Relaxed structures from a DFT study of interstitial H near the interface of SiO2 on Si0.5Ge0.5(001) strained to Si

They can include metastable forms and reference structures, such as a clean host or a free molecule. Learned potentials proposed many of the starting structures, and made any amorphous part.

A periodic cell (Ge88H13O138Si178, charge -1), relaxed in HSE06:
417
Lattice="10.8886 10.8886 0 -10.8886 10.8886 0 0.5626 0.159 30.5215" pbc="T T T"
O -8.022 8.156 0.149
O 2.865 8.157 0.147
O -2.513 2.667 0.271
O -2.511 13.552 0.267
Si 1.701 7.078 0.602
Si -6.945 9.311 0.638
Si 3.941 9.311 0.641
Si -6.481 15.044 0.636
Si 4.406 15.041 0.635
Si 1.701 17.966 0.602
Si -9.558 12.105 0.71
Si 1.326 12.103 0.71
Si -3.378 7.339 0.778
Si -1.742 9.102 0.75
Si -3.602 12.424 0.774
Si 7.289 12.422 0.776
Si -3.378 18.227 0.783
Si -1.741 19.992 0.757
Si -1.44 3.776 0.855
Si -1.442 14.665 0.854
Si 2.822 5.404 1.885
Si 2.818 16.288 1.884
Si -2.57 5.49 2.016
Ge -5.263 8.214 1.952
Ge 0.138 8.227 1.969
Ge 5.626 8.219 1.953
Si -8.067 10.865 2.014
Si 2.81 10.863 2.017
Si -2.571 16.374 2.018
Ge 0.138 19.11 1.974
Si -2.6 10.815 2.123
Si 8.291 10.816 2.13
Ge -5.17 13.679 2.052
Ge 5.713 13.67 2.051
Ge 0.123 2.623 2.171
Ge 0.121 13.512 2.171
Ge -6.676 6.763 3.326
Ge 4.213 6.768 3.33
Si 1.548 4.076 3.389
Ge -1.169 6.791 3.44
Si -9.386 9.541 3.429
Si 1.496 9.537 3.438
Ge -6.669 12.277 3.368
Ge 4.214 12.268 3.369
Si 1.545 14.962 3.393
Ge -1.174 17.675 3.443
Si -3.871 4.151 3.468
Si -4.002 9.545 3.483
Si 6.886 9.547 3.487
Si -3.876 15.045 3.481
Ge -1.26 12.153 3.561
Ge 9.634 12.156 3.566
Ge 0.189 5.393 4.848
Si -8.014 8.168 4.759
Si -2.583 8.188 4.804
Si 2.887 8.181 4.766
Si 2.885 13.645 4.801
Si -7.996 13.655 4.801
Ge 0.182 16.274 4.85
Ge 5.563 16.312 4.839
Si -2.591 19.064 4.804
Si -2.567 2.768 4.854
Ge 0.149 10.802 4.926
Ge -5.348 10.893 4.868
Ge 5.522 10.881 4.871
Si -2.57 13.647 4.856
Ge -5.312 16.339 4.852
Ge 0.167 21.693 4.922
Si -1.212 4.069 6.248
Ge -3.91 6.811 6.231
Ge 1.585 6.804 6.222
Si -6.729 9.512 6.216
Si 4.191 9.477 6.247
Ge -9.332 12.269 6.23
Ge 1.548 12.255 6.232
Ge 6.963 12.272 6.225
Si -6.689 14.987 6.237
Si -1.227 14.954 6.25
Si 4.198 14.965 6.241
Ge 1.568 17.691 6.227
Si -1.269 20.371 6.244
Ge 6.943 6.865 6.272
Si -1.275 9.484 6.273
Ge -3.923 12.274 6.253
Si -2.576 5.396 7.623
Ge -5.316 8.207 7.632
Ge 0.149 8.159 7.636
Si -8.041 10.847 7.632
Si 2.849 10.833 7.618
Si 8.336 10.893 7.593
Si -2.593 16.294 7.605
Ge 0.135 19.051 7.639
Ge 0.179 2.762 7.665
Si 2.912 5.45 7.665
Si -2.592 10.861 7.652
Ge 0.154 13.629 7.662
Ge 5.587 13.643 7.654
Ge -5.307 13.661 7.652
Si 2.878 16.302 7.654
Ge 5.707 8.374 7.751
Si 1.574 4.096 9.042
Ge -1.237 6.763 9.034
Ge 4.259 6.874 9.033
Si -3.938 9.539 9.05
Si 1.517 9.515 9.038
Ge -6.707 12.249 9.016
Ge 4.16 12.244 9.009
Ge 9.652 12.253 9.048
Si -3.902 14.982 9.05
Ge -1.238 17.624 9.027
Si 1.514 20.405 9.035
Ge -1.255 12.242 9.072
Si 1.55 14.959 9.055
Si 6.992 14.966 9.051
Ge 4.205 17.697 9.069
Si 7.201 9.785 9.305
H 8.145 10.7 10.262
Si 2.879 2.74 10.449
Ge 0.15 5.372 10.45
Si -2.593 8.163 10.398
Ge -5.331 10.891 10.445
Si 2.883 13.629 10.449
Si -2.57 18.975 10.434
Si 2.847 8.191 10.451
Ge 0.144 10.835 10.465
Ge 5.481 10.906 10.486
Si -2.592 13.646 10.476
Si 8.292 13.62 10.472
Ge -5.296 16.308 10.451
Ge 0.159 16.267 10.454
Ge 5.614 16.296 10.463
Si 2.844 19.093 10.457
Ge 0.135 21.721 10.454
Si 4.219 4.071 11.849
Ge 1.537 6.766 11.85
Si -1.29 9.482 11.808
Si 9.582 9.478 11.79
Si -6.727 9.576 11.846
Ge -9.33 12.223 11.841
Si -1.24 4.058 11.864
Ge -3.882 6.803 11.869
Si 4.125 9.564 11.867
Ge 1.564 12.23 11.853
Ge -3.974 12.288 11.883
Ge 6.883 12.289 11.888
Si -1.229 14.959 11.876
Si 4.221 14.96 11.86
Ge -3.89 17.655 11.884
Ge 1.533 17.671 11.863
Ge 0.167 2.711 13.24
Ge 0.066 8.116 13.208
Ge -5.316 8.24 13.187
Ge 5.574 8.238 13.181
Si -2.66 10.799 13.174
Si 8.212 10.793 13.158
Ge 0.175 13.608 13.248
Ge 0.063 19.032 13.21
Si -2.545 5.405 13.284
Si 2.915 5.399 13.255
Si -8.024 10.884 13.324
Si 2.852 10.881 13.344
Si -2.543 16.288 13.304
Si 2.915 16.296 13.253
Ge -5.339 13.686 13.37
Ge 5.55 13.693 13.386
Ge -1.279 12.135 14.504
Ge 9.6 12.123 14.491
Si 1.585 4.052 14.63
Ge 4.26 6.851 14.619
Si 1.449 9.442 14.566
Si 1.592 14.949 14.637
Ge 4.261 17.74 14.625
Si 1.469 20.33 14.561
Si -3.98 9.532 14.654
Si 6.907 9.531 14.652
Si -3.871 15.023 14.744
Si 7.013 15.038 14.739
Ge -1.253 6.777 14.754
Ge -6.725 12.283 14.823
Ge 4.161 12.286 14.831
Ge -1.243 17.674 14.755
Si 0.042 10.72 15.871
Si 8.37 13.54 15.945
Si 0.049 21.609 15.856
Si 2.799 8.165 15.973
Si -2.518 13.537 15.962
Si 2.806 19.058 15.979
Ge 0.247 5.374 16.063
Ge -5.069 5.719 16.12
Ge 5.814 5.712 16.113
Si -2.639 8.232 16.074
Si 8.247 8.231 16.072
Ge 0.248 16.267 16.067
Si 3.004 2.991 16.213
Ge -5.268 10.879 16.167
Ge 5.618 10.875 16.166
Si 3.008 13.88 16.221
O 1.072 0.879 16.589
O 1.076 11.763 16.594
Si -0.817 3.609 17.218
Si -0.811 14.499 17.224
Si 4.226 4.599 17.346
Si 9.427 9.748 17.347
Si 4.229 15.491 17.349
Si 1.826 6.567 17.38
Si -6.899 9.6 17.366
Si 3.981 9.599 17.362
Si -1.465 9.748 17.359
Si -3.575 12.048 17.413
Si 7.315 12.052 17.402
Si 1.829 17.459 17.382
Si 0.793 2.01 17.712
O 2.285 2.658 17.705
Si 0.796 12.896 17.716
O 2.286 13.548 17.712
Ge -3.947 7.182 17.782
Ge 6.939 7.178 17.776
O 3.065 5.629 17.903
O -2.481 10.924 17.911
O 8.416 10.933 17.896
O 3.068 16.522 17.905
H -7.81 10.56 18.049
H 3.07 10.553 18.049
H -1.25 4.017 18.566
O -5.874 14.853 18.622
H -1.242 14.903 18.575
O 5.018 14.857 18.626
O 1.099 7.192 18.695
O -0.901 8.943 18.674
O -4.081 12.899 18.712
O 6.813 12.902 18.704
O 1.1 18.084 18.697
O -0.899 19.836 18.667
Si -5.544 8.557 18.903
Si 5.338 8.552 18.896
O 0.322 1.239 19.054
O 0.321 12.124 19.055
O -3.343 4.474 19.424
Si -0.252 7.662 19.43
Si -4.568 14.29 19.374
Si 6.325 14.289 19.372
O -3.345 15.362 19.422
Si -0.254 18.555 19.426
O -1.291 6.409 19.48
O -1.293 17.302 19.475
Si -2.872 6.023 19.657
O -4.947 9.848 19.746
O 5.937 9.844 19.739
Si -2.873 16.912 19.653
O -6.119 7.536 20.061
O 4.766 7.532 20.057
Si 0.04 1.254 20.636
Si 0.042 12.141 20.638
O 0.17 8.15 20.913
O -5.043 13.995 20.875
O 5.852 13.987 20.873
O 0.166 19.042 20.91
O -1.544 12.082 21.012
O 9.343 12.083 21.01
O 0.676 2.617 21.191
O -3.136 6.319 21.246
Si -5.238 10.412 21.238
Si 5.649 10.409 21.231
O -10.18 10.79 21.243
O 0.709 10.789 21.244
O 0.679 13.503 21.19
O -3.134 17.206 21.243
O -6.232 11.679 21.298
O 4.655 11.675 21.295
O -7.625 13.858 21.528
O 3.267 13.859 21.525
Si -6.305 7.679 21.664
Si 4.584 7.676 21.661
Si -6.166 13.234 21.738
Si 4.725 13.23 21.736
O 7.051 10.897 21.842
O 1.607 4.974 21.922
Si 0.055 9.445 21.87
O -3.837 10.899 21.852
O 1.609 15.862 21.919
Si 0.053 20.335 21.868
O 3.062 7.272 22.017
O 3.062 18.162 22.017
Si 1.792 3.355 22.08
O -5.942 9.208 22.073
O 4.948 9.205 22.068
O -1.525 9.715 22.121
O 9.363 9.717 22.122
Si -2.282 11.143 22.118
Si 8.604 11.144 22.115
Si 1.796 14.243 22.078
O -5.34 6.695 22.496
O 5.55 6.692 22.491
Si -3.849 6.114 22.688
Si -3.847 17.003 22.686
Si 2.345 6.082 22.838
Si 2.344 16.971 22.837
O -3.894 4.558 23.15
O -3.891 15.447 23.149
O 0.789 9.165 23.27
O -5.662 13.418 23.267
O 5.228 13.415 23.265
O 0.79 20.054 23.267
O 1.532 2.834 23.582
O 3.485 5.255 23.632
O -2.134 11.835 23.561
O 8.747 11.836 23.559
O 1.537 13.722 23.58
O 3.483 16.145 23.632
O 1.351 6.705 23.939
O -3.136 6.956 23.873
O 1.347 17.593 23.935
O -3.135 17.846 23.871
Si -4.672 14.388 24.103
Si 6.215 14.386 24.103
H 1.976 3.249 24.326
H 1.977 14.139 24.325
Si 0.683 8.079 24.454
Si 0.682 18.969 24.451
O -0.845 7.767 24.786
O -0.845 18.661 24.786
O -3.666 13.447 24.941
O 7.222 13.448 24.944
Si -2.781 12.097 25.006
Si 8.107 12.097 25.007
Si 3.934 5.116 25.164
Si -2.279 7.225 25.217
O -5.543 15.236 25.17
O 5.342 15.233 25.169
Si 3.933 16.005 25.164
Si -2.279 18.115 25.216
O -3.684 10.809 25.439
O 7.204 10.81 25.442
O 2.755 4.212 25.822
O 4.07 6.567 25.84
O 1.398 8.649 25.764
O 2.752 15.104 25.823
O 4.072 17.456 25.84
O 1.401 19.537 25.761
O -2.129 5.826 26.032
O -1.55 12.339 26.023
O 9.34 12.34 26.02
O -2.127 16.716 26.029
O -2.925 8.37 26.172
O 7.962 8.37 26.172
O -5.436 8.831 26.221
O 5.451 8.831 26.219
Si -3.995 9.559 26.43
Si 6.892 9.559 26.432
H -8.036 10.618 26.392
H 2.853 10.618 26.391
O 0.79 2.673 26.674
O 0.789 13.562 26.672
Si -6.325 7.662 26.925
Si 4.562 7.662 26.925
Si -8.725 9.444 26.939
Si 2.165 9.446 26.94
Si -0.708 2.232 27.148
Si 2.06 3.56 27.126
Si -0.708 13.122 27.148
Si 2.06 14.447 27.126
O -1.493 3.616 27.488
Si -1.881 5.195 27.502
O -1.493 14.506 27.487
Si -1.88 16.085 27.5
O -7.624 8.398 27.551
O 3.264 8.399 27.551
O -7.725 13.516 27.838
O 3.165 13.513 27.834
O -3.965 10.18 27.93
O 6.92 10.176 27.933
O -5.551 15.049 27.927
O 5.336 15.049 27.927
O -5.456 6.84 28.026
O 5.432 6.84 28.025
O 1.645 4.761 28.106
O 1.098 9.945 28.051
O 1.645 15.645 28.11
O 1.096 20.83 28.05
O -0.665 6.035 28.195
O -0.663 16.923 28.194
O -3.251 5.368 28.333
O -5.48 12.353 28.28
O 5.412 12.354 28.281
O -3.25 16.259 28.331
O -0.523 12.064 28.365
O 10.367 12.062 28.365
Si -6.284 13.729 28.533
Si 4.604 13.728 28.531
Si -4.833 16.347 28.604
Si 6.055 16.346 28.605
Si -4.71 11.125 29.014
Si 6.179 11.124 29.017
Si 0.607 5.529 29.071
Si 0.142 10.756 29.073
Si 11.033 10.755 29.075
Si 0.608 16.417 29.072
O -0.965 9.742 29.691
O 9.928 9.742 29.697
O 1.438 6.709 29.794
O -5.769 10.214 29.832
O 5.115 10.221 29.837
O 1.44 17.597 29.793
H -3.111 7.257 29.871
H -3.104 18.144 29.874
O -3.621 11.802 29.985
O 7.271 11.799 29.986
O 0.021 4.478 30.131
O -6.459 14.054 30.107
O 4.425 14.054 30.105
O 0.02 15.369 30.134
H 2.495 2.258 30.237
O 5.787 5.389 30.204
H 2.488 13.144 30.234
O 5.785 16.276 30.205
O -9.915 11.215 30.375
O 0.964 11.214 30.378
